Relaxed surfaces of IrLa2I2 (P-3m1)

Miller indices refer to the conventional cell with roughly a = 4.3 Å, c = 11.4 Å. A slab's termination, or an adsorbate's site, needn't be the most stable one. Unless it was free, the lattice is the bulk crystal's, which may come from another functional.

A (0001) slab (2 I, 1 Ir and 2 La atoms), relaxed in RPBE:
5
Lattice="4.2813 0 0 -2.1406 3.7077 0 0 0 23.3316" pbc="T T F"
I 0 2.472 7.77
La 2.141 1.236 10.034
Ir 0 0 11.666
La 0 2.472 13.297
I 2.141 1.236 15.562

A (0001) slab with H added as an adsorbate (1 H, 6 I, 3 Ir and 6 La atoms), relaxed in RPBE with the first 9 atoms held:
16
Lattice="0 7.4154 0 -6.4219 3.7077 0 0 0 23.3316" pbc="T T F"
I -4.281 2.472 6.52
I 0 2.472 6.52
I -2.141 6.179 6.52
La -2.141 1.236 8.784
La -4.281 4.944 8.784
La 0 4.944 8.784
Ir 0 0 10.416
Ir -2.141 3.708 10.416
Ir -4.281 7.415 10.416
H 0 0 12.131
La -4.257 2.458 12.087
La 0 2.5 12.087
La -2.165 6.165 12.087
I -2.156 1.245 14.348
I 0 4.926 14.348
I -4.266 4.952 14.348

A (0001) slab with CO added as an adsorbate (1 C, 6 I, 3 Ir, 6 La and 1 O atoms), relaxed in RPBE with the first 9 atoms held:
17
Lattice="0 7.4154 0 -6.4219 3.7077 0 0 0 23.3316" pbc="T T F"
I -4.281 2.472 6.52
I 0 2.472 6.52
I -2.141 6.179 6.52
La -2.141 1.236 8.784
La -4.281 4.944 8.784
La 0 4.944 8.784
Ir 0 0 10.416
Ir -2.141 3.708 10.416
Ir -4.281 7.415 10.416
La -4.281 2.472 12.044
La -6.421 6.18 12.042
La -2.141 6.179 12.043
I -2.139 1.237 14.309
I -4.28 4.944 14.308
I -6.42 8.653 14.308
C -4.152 9.757 18.461
O -3.668 8.994 19.157
